Relaxed structures from a DFT study of these cases:
- W on Ta's site in TaSi2 (P6222)
- W on Si's site in TaSi2 (P6222)

They can include metastable forms and reference structures, such as a clean host or a free molecule. Learned potentials proposed many of the starting structures, and made any amorphous part.

A periodic cell (Si162Ta80W), relaxed in r2SCAN:
243
Lattice="14.3266 0 0 -7.1633 12.4072 0 0 0 19.6811" pbc="T T T"
Si 1.127 0.668 1.088
Si 5.909 0.655 1.093
Si 10.704 0.666 1.093
W -1.194 2.068 1.093
Ta 3.57 2.067 1.094
Ta 8.368 2.068 1.094
Si 1.234 3.47 1.093
Si 6.03 3.481 1.093
Si 10.812 3.468 1.088
Si -1.246 4.778 1.099
Si 3.52 4.789 1.093
Si 8.302 4.792 1.093
Ta -3.578 6.197 1.093
Ta 1.188 6.194 1.093
Ta 5.971 6.204 1.093
Si -1.138 7.613 1.094
Si 3.642 7.617 1.094
Si 8.415 7.615 1.093
Si -3.639 8.928 1.093
Si 1.134 8.926 1.094
Si 5.914 8.93 1.094
Ta -5.973 10.346 1.093
Ta -1.195 10.338 1.093
Ta 3.588 10.349 1.093
Si -3.527 11.751 1.093
Si 1.256 11.754 1.093
Si 6.021 11.765 1.099
Ta 2.377 0.011 3.271
Ta 7.162 0 3.28
Si -0.016 1.315 3.266
Si 4.775 1.313 3.276
Si 9.556 1.307 3.278
Si 2.382 2.829 3.278
Si 7.164 2.823 3.276
Si 11.955 2.821 3.266
Ta 0.002 4.149 3.286
Ta 4.777 4.135 3.28
Ta 9.562 4.125 3.271
Si -2.388 5.443 3.279
Si 7.167 5.445 3.279
Si 2.387 5.453 3.281
Si 0.003 6.96 3.28
Si 4.776 6.959 3.279
Si 9.551 6.96 3.278
Ta -2.388 8.271 3.28
Ta 2.388 8.271 3.278
Ta 7.164 8.272 3.28
Si -4.776 9.583 3.278
Si 0 9.584 3.279
Si 4.773 9.583 3.28
Si -2.391 11.098 3.279
Si 2.388 11.09 3.281
Si 7.163 11.1 3.279
Ta 4.774 12.394 3.286
Si 3.636 0.657 5.463
Si 8.416 0.655 5.466
Si 13.19 0.658 5.465
Ta 1.189 2.068 5.462
Ta 5.969 2.068 5.464
Ta 10.749 2.068 5.462
Si -1.252 3.478 5.465
Si 3.523 3.48 5.466
Si 8.303 3.479 5.463
Si 1.254 4.792 5.468
Si 6.029 4.791 5.466
Si 10.804 4.789 5.464
Ta -1.191 6.2 5.463
Ta 3.584 6.203 5.468
Ta 8.358 6.203 5.465
Si -3.64 7.615 5.465
Si 1.137 7.617 5.468
Si 5.912 7.616 5.466
Si -1.137 8.927 5.466
Si 3.639 8.926 5.468
Si 8.415 8.928 5.465
Ta -3.583 10.34 5.465
Ta 1.191 10.339 5.468
Ta 5.967 10.343 5.463
Si -6.028 11.754 5.464
Si -1.253 11.752 5.466
Si 3.522 11.751 5.468
Si 1.136 0.657 7.651
Si 5.911 0.656 7.652
Si 10.688 0.657 7.652
Ta -1.194 2.068 7.652
Ta 3.582 2.068 7.652
Ta 8.357 2.068 7.652
Si 1.251 3.478 7.652
Si 6.028 3.479 7.652
Si 10.803 3.479 7.651
Si -1.251 4.791 7.652
Si 3.523 4.791 7.653
Si 8.301 4.791 7.652
Ta -3.581 6.203 7.652
Ta 1.194 6.204 7.654
Ta 5.97 6.204 7.653
Si -1.137 7.614 7.653
Si 3.64 7.616 7.654
Si 8.415 7.616 7.652
Si -3.64 8.927 7.652
Si 1.136 8.927 7.654
Si 5.912 8.929 7.653
Ta -5.97 10.34 7.652
Ta -1.195 10.339 7.653
Ta 3.581 10.339 7.654
Si -3.525 11.752 7.652
Si 1.252 11.752 7.653
Si 6.027 11.752 7.652
Ta 2.387 0 9.84
Ta 7.163 0 9.84
Ta 11.939 0 9.84
Si 0 1.312 9.84
Si 4.775 1.312 9.84
Si 9.551 1.312 9.84
Si 2.388 2.824 9.84
Si 7.164 2.824 9.84
Si 11.939 2.824 9.84
Ta 0 4.136 9.84
Ta 4.776 4.136 9.84
Ta 9.552 4.135 9.84
Si -2.388 5.447 9.84
Si 2.388 5.447 9.841
Si 7.164 5.448 9.84
Si 0 6.959 9.841
Si 4.776 6.96 9.841
Si 9.551 6.96 9.84
Ta -2.388 8.272 9.84
Ta 2.388 8.271 9.841
Ta 7.164 8.271 9.84
Si -4.776 9.583 9.84
Si -0.001 9.583 9.841
Si 4.776 9.583 9.841
Si -2.389 11.095 9.84
Si 2.388 11.096 9.841
Si 7.163 11.096 9.84
Si 3.639 0.656 12.027
Si 8.415 0.656 12.027
Si 13.191 0.656 12.028
Ta 1.194 2.068 12.028
Ta 5.969 2.068 12.027
Ta 10.745 2.068 12.028
Si -1.252 3.48 12.028
Si 3.524 3.48 12.027
Si 8.3 3.48 12.027
Si 1.251 4.792 12.028
Si 6.027 4.792 12.027
Si 10.803 4.791 12.028
Ta -1.194 6.203 12.028
Ta 3.582 6.204 12.028
Ta 8.357 6.204 12.028
Si -3.64 7.615 12.028
Si 1.136 7.615 12.028
Si 5.912 7.616 12.028
Si -1.136 8.927 12.028
Si 3.64 8.928 12.028
Si 8.415 8.928 12.028
Ta -3.582 10.339 12.028
Ta 1.194 10.339 12.028
Ta 5.969 10.34 12.028
Si -6.028 11.751 12.028
Si -1.252 11.751 12.027
Si 3.524 11.751 12.028
Si 1.136 0.657 14.216
Si 5.911 0.656 14.214
Si 10.689 0.656 14.216
Ta -1.194 2.068 14.216
Ta 3.582 2.068 14.214
Ta 8.357 2.068 14.214
Si 1.25 3.48 14.216
Si 6.028 3.48 14.214
Si 10.803 3.479 14.216
Si -1.251 4.791 14.217
Si 3.523 4.792 14.214
Si 8.301 4.791 14.215
Ta -3.581 6.203 14.216
Ta 1.194 6.204 14.215
Ta 5.97 6.204 14.215
Si -1.136 7.614 14.216
Si 3.639 7.616 14.215
Si 8.416 7.616 14.216
Si -3.64 8.927 14.216
Si 1.136 8.927 14.215
Si 5.912 8.929 14.216
Ta -5.97 10.34 14.216
Ta -1.194 10.339 14.215
Ta 3.581 10.339 14.215
Si -3.526 11.752 14.215
Si 1.252 11.751 14.214
Si 6.027 11.752 14.217
Ta 2.386 0.004 16.405
Ta 11.941 0.004 16.406
Si -0.001 1.313 16.403
Si 4.777 1.312 16.4
Si 9.55 1.31 16.399
Si 2.389 2.826 16.399
Si 7.162 2.824 16.4
Si 11.94 2.823 16.403
Ta -0.002 4.132 16.406
Ta 4.777 4.138 16.4
Ta 9.553 4.132 16.405
Si -2.385 5.445 16.404
Si 2.388 5.446 16.402
Si 7.164 5.448 16.402
Si -0.001 6.956 16.405
Si 4.776 6.961 16.402
Si 9.552 6.96 16.403
Ta -2.388 8.271 16.403
Ta 2.388 8.271 16.404
Ta 7.164 8.272 16.403
Si -4.777 9.583 16.403
Si -0.001 9.582 16.402
Si 4.776 9.587 16.405
Si -2.388 11.095 16.402
Si 2.388 11.097 16.402
Si 7.161 11.098 16.404
Ta -0.001 12.405 16.4
Si 3.641 0.658 18.587
Si 8.411 0.659 18.587
Si 13.196 0.672 18.602
Ta 1.206 2.063 18.582
Ta 5.969 2.068 18.59
Ta 10.733 2.073 18.582
Si -1.257 3.464 18.602
Si 3.528 3.477 18.587
Si 8.298 3.477 18.587
Si 1.253 4.785 18.59
Si 6.027 4.792 18.589
Si 10.807 4.789 18.589
Ta -1.19 6.189 18.596
Ta 3.582 6.205 18.588
Ta 8.358 6.204 18.588
Si -3.64 7.616 18.59
Si 1.137 7.614 18.592
Si 5.911 7.62 18.589
Si -1.136 8.923 18.589
Si 3.639 8.928 18.592
Si 8.416 8.927 18.59
Ta -3.582 10.339 18.588
Ta 1.193 10.338 18.588
Ta 5.965 10.354 18.596
Si -6.031 11.754 18.589
Si -1.251 11.751 18.589
Si 3.522 11.758 18.59

A periodic cell (Si161Ta81W), relaxed in r2SCAN:
243
Lattice="14.3266 0 0 -7.1633 12.4072 0 0 0 19.6811" pbc="T T T"
Ta 3.613 2.06 0.992
Si 1.157 0.698 1.085
Si 5.913 0.654 1.088
Si 10.684 0.657 1.091
Ta 8.354 2.067 1.093
Ta 13.115 2.061 1.084
Si 1.252 3.475 1.067
Si 6.02 3.475 1.087
Si 10.798 3.479 1.092
Si -1.255 4.786 1.077
Si 3.511 4.782 1.1
Si 8.298 4.791 1.091
Ta 1.2 6.21 1.087
Ta 5.967 6.202 1.095
Ta 10.743 6.202 1.093
Si -1.138 7.615 1.091
Si 3.641 7.617 1.093
Si 8.412 7.614 1.094
Si -3.637 8.928 1.089
Si 1.138 8.933 1.092
Si 5.915 8.929 1.094
Ta -1.19 10.34 1.092
Ta 3.584 10.342 1.095
Ta 8.351 10.341 1.091
Si -3.514 11.752 1.069
Si 1.252 11.751 1.092
Si 6.024 11.751 1.09
Ta 7.161 0.007 3.281
Ta 11.941 0.007 3.279
Si 0.028 1.34 3.287
Si 4.748 1.34 3.273
Si 9.551 1.316 3.28
W 2.388 2.655 3.28
Si 7.165 2.818 3.281
Si 11.937 2.818 3.279
Ta -0.001 4.134 3.251
Ta 4.777 4.134 3.31
Ta 9.551 4.138 3.28
Si -2.387 5.445 3.279
Si 2.388 5.413 3.28
Si 7.163 5.445 3.281
Si 0.003 6.963 3.278
Si 4.772 6.963 3.282
Si 9.551 6.959 3.28
Ta -2.387 8.276 3.278
Ta 2.388 8.269 3.28
Ta 7.163 8.276 3.282
Si -4.776 9.574 3.28
Si 0.001 9.585 3.281
Si 4.774 9.585 3.279
Si -2.381 11.103 3.28
Si 2.388 11.102 3.28
Si 7.156 11.103 3.281
Ta -4.776 12.368 3.28
Si 3.619 0.698 5.475
Si 8.418 0.657 5.469
Si 13.189 0.654 5.472
Ta 5.987 2.061 5.476
Ta 10.748 2.067 5.467
Si -1.244 3.475 5.474
Si 3.524 3.475 5.493
Si 8.304 3.479 5.468
Si 1.264 4.782 5.46
Si 6.03 4.786 5.483
Si 10.804 4.791 5.469
Ta -1.192 6.202 5.465
Ta 3.576 6.21 5.473
Ta 8.359 6.202 5.468
Si -3.637 7.614 5.467
Si 1.135 7.617 5.467
Si 5.913 7.615 5.469
Si -1.14 8.929 5.466
Si 3.638 8.933 5.468
Si 8.413 8.928 5.472
Ta -3.575 10.341 5.47
Ta 1.192 10.342 5.465
Ta 5.965 10.34 5.468
Si -6.037 11.752 5.491
Si -1.248 11.751 5.47
Si 3.524 11.751 5.468
Ta 1.163 2.06 5.569
Si 1.134 0.642 7.7
Si 5.904 0.654 7.659
Si 10.688 0.657 7.657
Ta -1.191 2.067 7.668
Ta 3.575 2.065 7.682
Ta 8.355 2.066 7.656
Si 1.263 3.501 7.692
Si 6.024 3.474 7.664
Si 10.807 3.477 7.657
Si -1.251 4.792 7.657
Si 3.52 4.791 7.665
Si 8.299 4.79 7.655
Ta -3.582 6.202 7.656
Ta 1.198 6.212 7.661
Ta 5.966 6.201 7.658
Si -1.136 7.612 7.654
Si 3.636 7.619 7.66
Si 8.415 7.611 7.655
Si -3.64 8.928 7.655
Si 1.133 8.93 7.654
Si 5.915 8.929 7.658
Ta -1.198 10.337 7.656
Ta 3.584 10.341 7.657
Ta 8.357 10.334 7.662
Si 6.025 11.748 7.665
Si -3.528 11.752 7.66
Si 1.253 11.75 7.655
Ta 7.164 -0.001 9.841
Si 4.775 1.311 9.849
Si 9.551 1.312 9.842
Si 7.164 2.824 9.842
Si 11.937 2.824 9.846
Ta 9.551 4.135 9.841
Si -2.389 5.448 9.841
Si 7.164 5.447 9.843
Si 2.388 5.454 9.849
Si -0.001 6.962 9.841
Si 4.775 6.959 9.844
Si 9.551 6.959 9.841
Ta -2.387 8.271 9.841
Ta 2.386 8.274 9.843
Ta 7.163 8.27 9.843
Si -4.776 9.581 9.845
Si -0.001 9.584 9.841
Si 4.775 9.583 9.844
Si -2.388 11.095 9.841
Si 2.387 11.096 9.841
Si 7.163 11.093 9.848
Ta 4.774 12.405 9.848
Si -0.003 1.313 9.853
Si 2.388 2.83 9.858
Ta -0.005 4.142 9.854
Ta 4.777 4.142 9.851
Ta -4.773 12.402 9.859
Si 3.642 0.655 12.032
Si 8.415 0.656 12.027
Si 13.189 0.655 12.032
Ta 1.193 2.068 12.032
Ta 5.971 2.068 12.028
Ta 10.744 2.067 12.029
Si -1.255 3.48 12.032
Si 3.524 3.484 12.031
Si 8.3 3.48 12.028
Si 1.253 4.794 12.031
Si 6.03 4.793 12.03
Si 10.802 4.792 12.028
Ta -1.195 6.204 12.027
Ta 3.583 6.207 12.03
Ta 8.358 6.204 12.028
Si -3.64 7.615 12.027
Si 1.134 7.618 12.028
Si 5.912 7.617 12.029
Si -1.136 8.927 12.026
Si 3.639 8.928 12.029
Si 8.415 8.926 12.029
Ta -3.582 10.338 12.028
Ta 1.193 10.34 12.027
Ta 5.967 10.338 12.03
Si -6.031 11.75 12.033
Si -1.251 11.751 12.026
Si 3.522 11.751 12.029
Si 1.133 0.655 14.21
Si 5.913 0.655 14.21
Si 10.687 0.656 14.215
Ta 3.583 2.068 14.21
Ta 8.358 2.067 14.213
Ta 13.131 2.068 14.214
Si 1.251 3.484 14.211
Si 6.03 3.48 14.21
Si 10.802 3.48 14.214
Si -1.254 4.793 14.211
Si 3.523 4.794 14.211
Si 8.3 4.792 14.214
Ta -3.583 6.204 14.213
Ta 1.192 6.207 14.211
Ta 5.97 6.204 14.214
Si -1.137 7.617 14.213
Si 3.641 7.618 14.214
Si 8.415 7.615 14.214
Si -3.639 8.926 14.213
Si 1.136 8.928 14.213
Si 5.911 8.927 14.215
Ta -5.969 10.338 14.214
Ta -1.192 10.338 14.212
Ta 3.583 10.34 14.214
Si -3.52 11.75 14.208
Si 1.254 11.751 14.212
Si 6.026 11.751 14.215
Ta 11.938 -0.001 16.4
Si 0.001 1.311 16.393
Si 4.779 1.313 16.389
Si 9.551 1.312 16.4
Si 2.387 2.83 16.383
Si 7.165 2.824 16.395
Si 11.938 2.824 16.399
Ta -0.001 4.142 16.39
Ta 4.781 4.142 16.387
Ta 9.551 4.135 16.401
Si -2.388 5.447 16.398
Si 7.165 5.448 16.4
Si 2.388 5.454 16.393
Si 0 6.959 16.397
Si 4.776 6.962 16.4
Si 9.551 6.959 16.4
Ta -2.388 8.27 16.399
Ta 2.39 8.274 16.399
Ta 7.163 8.271 16.401
Si -4.776 9.581 16.397
Si 0 9.583 16.398
Si 4.777 9.584 16.4
Si -2.388 11.093 16.393
Si 2.389 11.096 16.4
Si 7.164 11.095 16.4
Ta -4.778 12.402 16.382
Ta 0.002 12.405 16.393
Si 3.642 0.642 18.541
Si 3.512 3.501 18.55
Si 8.414 0.657 18.585
Si 13.198 0.654 18.583
Ta 1.2 2.065 18.559
Ta 5.966 2.067 18.574
Ta 10.747 2.066 18.586
Si -1.249 3.474 18.577
Si 8.295 3.477 18.585
Si 1.255 4.791 18.577
Si 6.026 4.792 18.584
Si 10.803 4.79 18.586
Ta -1.191 6.201 18.584
Ta 3.578 6.212 18.58
Ta 8.358 6.202 18.586
Si -3.639 7.611 18.586
Si 1.14 7.619 18.581
Si 5.911 7.612 18.587
Si -1.14 8.929 18.584
Si 3.642 8.93 18.588
Si 8.416 8.928 18.586
Ta -3.581 10.334 18.58
Ta 1.191 10.341 18.584
Ta 5.973 10.337 18.585
Si -1.249 11.748 18.576
Si -6.023 11.752 18.582
Si 3.523 11.75 18.587
